Relaxed structures: R-3m Ti8C5(01-12) on Fm-3m Xe(100)

1 cell of Ti8C5(01-12) on 2 of Xe(100), with [2-1-10] along [001]; the film is strained by +0.8% and +0.1% in the plane and −0.4% along its normal. The learned potential PET-MAD placed the film on the substrate, for up to three pairs of terminations. DFT then relaxed up to 6 Å on each side of the interface, with the rest of the substrate held and the rest of the film rigid, and the same atoms of each slab alone.

The interface (15 C, 24 Ti and 12 Xe atoms), relaxed in r2SCAN+rVV10:
51
Lattice="4.3282 4.3282 0 -4.3282 4.3282 0 0 0 43.2" pbc="T T F"
Xe 2.141 2.17 6.866
Xe 2.141 6.498 6.866
Xe -0.011 4.323 10.025
Xe 4.317 4.323 10.025
Xe -2.164 2.164 13.144
Xe 2.164 2.164 13.144
Xe 0 0 16.205
Xe 0 4.328 16.205
Xe -2.131 2.183 19.24
Xe -2.13 6.513 19.241
Xe -4.262 4.377 22.234
Xe 0.059 4.376 22.24
C 2.231 4.413 25.537
C -2.039 4.359 25.551
Ti 0.096 4.488 25.632
C 0.09 6.556 25.572
Ti -2.167 2.224 25.69
Ti -4.24 4.312 25.67
Ti -1.997 6.559 25.69
Ti 2.31 4.342 27.737
C -4.243 4.401 27.731
Ti -2.135 4.452 27.743
C -2.078 6.563 27.735
Ti 0.03 6.621 27.737
Ti 0.153 2.172 27.761
Ti 0.072 0.152 29.829
Ti 2.169 2.249 29.832
Ti -2.029 2.26 29.918
C 0.068 2.253 29.876
C -2.095 4.418 29.874
Ti 0.062 4.351 29.922
C 2.23 4.42 29.868
C -2.113 2.269 32.013
Ti -0.008 2.329 31.981
Ti -2.046 4.367 32.012
C 0.051 4.433 32.014
Ti 2.146 4.504 32.02
Ti 0.105 6.543 32.06
Ti 0.037 0.058 34.129
Ti -2.19 2.279 34.111
Ti 2.262 2.281 34.128
C 2.216 4.431 34.145
C -2.137 4.456 34.146
Ti 0.04 4.509 34.112
C 0.036 6.612 34.157
Ti 0.12 2.198 36.184
Ti 2.267 4.381 36.157
Ti -2.196 4.514 36.159
Ti -0.044 6.691 36.223
C 0.034 0.124 36.365
C 2.192 2.284 36.364

The strained slab of R-3m Ti8C5(01-12) alone (15 C and 24 Ti atoms), relaxed in r2SCAN+rVV10:
39
Lattice="4.3282 4.3282 0 -4.3282 4.3282 0 0 0 24" pbc="T T F"
C -2.038 4.353 6.589
C 2.236 4.407 6.578
C 0.095 6.549 6.624
Ti -2.164 2.216 6.714
Ti -4.236 4.306 6.727
Ti 0.1 4.479 6.713
Ti -1.991 6.551 6.727
Ti 0.155 2.16 8.811
Ti 2.312 4.331 8.786
C -4.239 4.39 8.781
Ti -2.13 4.444 8.79
C -2.075 6.554 8.781
Ti 0.033 6.611 8.786
Ti 0.077 0.141 10.88
C 0.073 2.241 10.924
Ti 2.174 2.238 10.88
C -2.091 4.407 10.922
C 2.235 4.407 10.915
Ti -2.023 2.248 10.967
Ti 0.067 4.338 10.967
Ti 0.001 2.314 13.028
C -2.105 2.255 13.059
Ti -2.038 4.352 13.059
C 0.06 4.418 13.061
Ti 2.154 4.489 13.067
Ti 0.114 6.528 13.107
Ti -2.182 2.264 15.157
Ti -4.282 4.372 15.176
C -2.128 4.441 15.193
C 2.225 4.417 15.192
Ti 0.048 4.495 15.158
Ti -2.058 6.595 15.175
C 0.045 6.597 15.203
Ti 0.129 2.184 17.231
Ti 2.275 4.367 17.203
Ti -2.187 4.5 17.206
Ti -0.035 6.676 17.27
C 0.043 0.109 17.412
C 2.201 2.269 17.411

The strained slab of R-3m Ti8C5(01-12) alone (15 C and 24 Ti atoms), relaxed in r2SCAN+rVV10:
39
Lattice="4.3282 4.3282 0 -4.3282 4.3282 0 0 0 24" pbc="T T F"
C -2.175 4.298 6.583
C -0.029 6.444 6.583
Ti -0.126 4.396 6.72
Ti 0.06 8.537 6.728
Ti -2.118 6.387 6.77
Ti 2.07 6.528 6.767
Ti -0.033 2.064 8.82
Ti -2.256 4.298 8.785
Ti 2.205 4.303 8.82
C 4.296 4.302 8.803
C -2.19 6.459 8.795
Ti -0.029 6.526 8.785
C 2.124 6.473 8.791
C -0.05 2.154 10.93
Ti 2.047 2.223 10.932
C 2.114 4.321 10.931
Ti 4.223 4.374 10.892
Ti 2.185 6.413 10.922
Ti 0.005 4.263 10.968
Ti -0.064 2.23 13.025
Ti 2.032 4.343 13.026
C 2.099 2.172 13.073
Ti -2.167 4.336 13.108
C -0.066 4.332 13.07
Ti -0.07 6.436 13.109
C 2.102 6.494 13.077
C -2.245 4.346 15.205
Ti -0.14 4.405 15.179
Ti -2.188 6.454 15.185
C -0.079 6.51 15.206
Ti 2.029 6.565 15.193
Ti -0.027 8.62 15.198
Ti -0.083 2.101 17.255
Ti 2.166 4.349 17.255
Ti -2.334 4.351 17.26
C 4.237 4.355 17.345
Ti -0.085 6.598 17.262
C 2.066 2.2 17.412
C 2.102 6.493 17.406
